Relaxed structures from a DFT study of Ge on Si's site next to N on Si's site in Si (Fd-3m)

They can include metastable forms, forms that only their symmetry keeps from distorting, and reference structures, such as a clean host or a free molecule. Many lattices were held, and may come from another functional. Learned potentials proposed many of the starting structures, and made any amorphous part.

A supercell with the defect (1 Ge, 1 N and 62 Si atoms, charge -1), relaxed in HSE06:
64
Lattice="10.8884 0 0 0 0 10.8885 0 -10.8885 0" pbc="T T T"
Si 6.128 -4.669 0.561
Si 8.734 -2.039 0.552
Si 0.658 -10.199 0.695
Si 6.058 -10.171 0.713
Si 3.386 -7.463 0.696
Si 8.836 -7.485 0.659
Si 0.687 -4.737 0.656
Si 3.401 -1.964 0.681
Si 10.184 -8.837 2.05
Si 2.032 -6.089 2.049
Si 7.471 -6.088 1.982
Si 4.759 -3.368 1.996
Si 10.164 -3.382 1.975
Si 7.462 -0.661 2.004
Si 4.744 -8.809 2.079
Si 2.019 -0.674 2.062
Si 3.387 -10.2 3.423
Si 8.832 -10.231 3.402
Si 0.684 -7.487 3.4
Si 6.122 -7.475 3.432
Si 8.862 -4.779 3.36
Si 3.428 -4.738 3.393
Si 0.665 -2.047 3.42
Si 6.134 -2.048 3.386
Si 7.516 -3.422 4.725
Si 7.463 -8.92 4.812
Si 2.034 -8.84 4.787
Si 4.765 -6.1 4.774
Si 10.215 -6.136 4.758
Si 2.11 -3.384 4.807
Si 4.766 -0.688 4.757
Si 10.193 -0.689 4.78
Si 0.682 -10.232 6.141
Si 3.425 -7.489 6.135
Si 8.858 -7.54 6.114
Si 0.724 -4.779 6.11
Si 6.172 -4.768 6.119
Si 8.845 -2.074 6.129
Si 6.101 -10.346 6.242
Si 3.533 -2.039 6.236
Si 4.747 -8.877 7.511
Si 10.158 -8.923 7.509
Si 7.513 -6.163 7.459
Si 2.102 -6.091 7.498
Si 10.249 -3.423 7.457
Si 2.081 -0.664 7.509
Si 5.125 -3.292 7.603
Si 7.34 -1.031 7.63
N 6.549 -2.503 8.421
Si 0.651 -7.475 8.849
Si 6.13 -7.504 8.844
Si 8.853 -4.766 8.799
Si 3.522 -4.673 8.842
Si 0.699 -2.049 8.839
Si 8.727 -10.348 8.871
Si 3.37 -10.173 8.913
Si 7.367 -3.291 9.847
Ge 4.859 -0.706 10.114
Si 7.462 -8.877 10.226
Si 2.004 -8.81 10.226
Si 4.768 -6.128 10.205
Si 10.197 -6.099 10.204
Si 2.088 -3.371 10.212
Si 10.214 -0.689 10.206

A supercell with the defect (1 Ge, 1 N and 62 Si atoms, charge -1), relaxed in PBEsol:
64
Lattice="10.8884 0 0 0 0 10.8885 0 -10.8885 0" pbc="T T T"
Si 6.136 -4.67 0.564
Si 8.731 -2.044 0.554
Si 0.659 -10.201 0.695
Si 6.062 -10.171 0.71
Si 3.385 -7.461 0.696
Si 8.839 -7.482 0.66
Si 0.688 -4.732 0.654
Si 3.415 -1.961 0.666
Si 10.184 -8.837 2.05
Si 7.47 -6.091 1.985
Si 4.761 -3.369 1.992
Si 10.161 -3.383 1.975
Si 7.465 -0.659 2.005
Si 4.741 -8.813 2.077
Si 2.029 -6.086 2.051
Si 2.025 -0.679 2.056
Si 3.386 -10.203 3.423
Si 8.834 -10.23 3.403
Si 0.684 -7.487 3.399
Si 6.122 -7.481 3.434
Si 8.862 -4.779 3.362
Si 3.428 -4.735 3.391
Si 0.666 -2.054 3.418
Si 6.135 -2.048 3.384
Si 7.517 -3.421 4.727
Si 7.462 -8.925 4.816
Si 2.033 -8.839 4.787
Si 4.765 -6.098 4.771
Si 10.212 -6.137 4.76
Si 2.111 -3.385 4.809
Si 4.765 -0.692 4.757
Si 10.195 -0.69 4.779
Si 0.681 -10.23 6.14
Si 3.425 -7.487 6.132
Si 8.858 -7.541 6.116
Si 0.723 -4.78 6.109
Si 6.169 -4.764 6.12
Si 8.84 -2.069 6.135
Si 6.102 -10.349 6.246
Si 3.531 -2.044 6.239
Si 4.748 -8.875 7.506
Si 10.155 -8.927 7.512
Si 7.513 -6.159 7.46
Si 2.1 -6.094 7.497
Si 10.249 -3.422 7.456
Si 2.08 -0.662 7.506
Si 5.114 -3.293 7.602
Si 7.333 -1.02 7.639
N 6.525 -2.487 8.445
Si 0.649 -7.479 8.849
Si 6.131 -7.503 8.843
Si 8.851 -4.76 8.801
Si 3.52 -4.675 8.834
Si 0.7 -2.049 8.838
Si 8.724 -10.35 8.874
Si 3.374 -10.173 8.909
Si 7.368 -3.29 9.857
Ge 4.881 -0.707 10.091
Si 7.467 -8.874 10.228
Si 2.005 -8.813 10.229
Si 4.768 -6.128 10.205
Si 10.198 -6.096 10.205
Si 2.093 -3.372 10.209
Si 10.214 -0.693 10.209

A supercell with the defect (1 Ge, 1 N and 62 Si atoms, charge -1), relaxed in RPBE:
64
Lattice="10.8884 0 0 0 0 10.8885 0 -10.8885 0" pbc="T T T"
Si 6.134 -4.673 0.568
Si 8.735 -2.044 0.558
Si 0.659 -10.201 0.695
Si 6.064 -10.171 0.713
Si 3.386 -7.462 0.696
Si 8.839 -7.482 0.661
Si 0.688 -4.734 0.654
Si 3.414 -1.964 0.667
Si 10.185 -8.837 2.05
Si 2.031 -6.087 2.05
Si 7.47 -6.092 1.987
Si 4.761 -3.369 1.994
Si 10.164 -3.383 1.977
Si 7.465 -0.661 2.007
Si 4.742 -8.813 2.077
Si 2.026 -0.679 2.055
Si 3.387 -10.202 3.422
Si 8.834 -10.229 3.404
Si 0.684 -7.486 3.399
Si 6.122 -7.48 3.432
Si 8.862 -4.778 3.362
Si 3.428 -4.736 3.391
Si 0.668 -2.052 3.417
Si 6.135 -2.048 3.386
Si 7.515 -3.421 4.728
Si 7.462 -8.922 4.814
Si 2.033 -8.839 4.786
Si 4.764 -6.1 4.77
Si 10.212 -6.136 4.76
Si 2.109 -3.385 4.807
Si 4.764 -0.691 4.758
Si 10.196 -0.69 4.779
Si 0.681 -10.229 6.141
Si 3.425 -7.487 6.131
Si 8.857 -7.539 6.116
Si 0.722 -4.779 6.109
Si 6.168 -4.767 6.118
Si 8.842 -2.069 6.133
Si 6.102 -10.343 6.242
Si 3.527 -2.044 6.235
Si 4.747 -8.874 7.507
Si 10.156 -8.923 7.512
Si 7.511 -6.159 7.461
Si 2.098 -6.095 7.497
Si 10.248 -3.422 7.457
Si 2.078 -0.663 7.506
Si 5.105 -3.298 7.598
Si 7.338 -1.013 7.634
N 6.526 -2.49 8.444
Si 0.651 -7.478 8.848
Si 6.13 -7.503 8.844
Si 8.854 -4.764 8.803
Si 3.516 -4.677 8.835
Si 0.699 -2.049 8.839
Si 8.727 -10.343 8.872
Si 3.371 -10.172 8.907
Si 7.372 -3.296 9.866
Ge 4.887 -0.712 10.086
Si 7.466 -8.873 10.228
Si 2.005 -8.813 10.227
Si 4.767 -6.127 10.205
Si 10.199 -6.099 10.205
Si 2.09 -3.373 10.209
Si 10.213 -0.692 10.208

A supercell with the defect (1 Ge, 1 N and 62 Si atoms, charge -1), relaxed in r2SCAN:
64
Lattice="10.8884 0 0 0 0 10.8885 0 -10.8885 0" pbc="T T T"
Si 6.135 -4.675 0.556
Si 8.737 -2.034 0.553
Si 0.656 -10.194 0.698
Si 6.055 -10.179 0.708
Si 3.388 -7.461 0.695
Si 8.834 -7.485 0.662
Si 0.694 -4.738 0.653
Si 3.397 -1.965 0.685
Si 2.034 -6.09 2.049
Si 7.472 -6.089 1.984
Si 4.763 -3.374 1.989
Si 10.169 -3.383 1.971
Si 7.463 -0.659 2.008
Si 4.742 -8.815 2.073
Si 10.18 -8.836 2.055
Si 2.017 -0.667 2.067
Si 3.386 -10.194 3.427
Si 8.83 -10.231 3.41
Si 0.688 -7.489 3.395
Si 6.121 -7.477 3.428
Si 8.866 -4.779 3.361
Si 3.43 -4.738 3.389
Si 0.663 -2.05 3.421
Si 6.139 -2.056 3.381
Si 7.515 -3.426 4.73
Si 7.462 -8.917 4.815
Si 2.028 -8.836 4.791
Si 4.763 -6.103 4.772
Si 10.22 -6.139 4.752
Si 2.112 -3.383 4.803
Si 4.77 -0.691 4.752
Si 10.187 -0.698 4.784
Si 0.674 -10.231 6.142
Si 3.421 -7.486 6.137
Si 8.861 -7.533 6.112
Si 0.722 -4.779 6.106
Si 6.164 -4.767 6.118
Si 8.835 -2.072 6.137
Si 6.099 -10.341 6.243
Si 3.531 -2.035 6.234
Si 4.743 -8.876 7.511
Si 10.158 -8.917 7.509
Si 7.514 -6.155 7.458
Si 2.1 -6.089 7.499
Si 10.242 -3.426 7.456
Si 2.076 -0.66 7.509
Si 5.119 -3.287 7.601
Si 7.338 -1.017 7.634
N 6.544 -2.495 8.428
Si 6.138 -7.507 8.834
Si 8.854 -4.766 8.807
Si 3.527 -4.675 8.836
Si 0.702 -2.056 8.832
Si 8.729 -10.341 8.873
Si 3.375 -10.179 8.917
Si 0.656 -7.477 8.851
Si 7.371 -3.287 9.854
Ge 4.85 -0.712 10.122
Si 7.461 -8.876 10.229
Si 2.01 -8.815 10.23
Si 4.774 -6.135 10.197
Si 10.199 -6.103 10.208
Si 2.094 -3.374 10.209
Si 10.22 -0.69 10.202
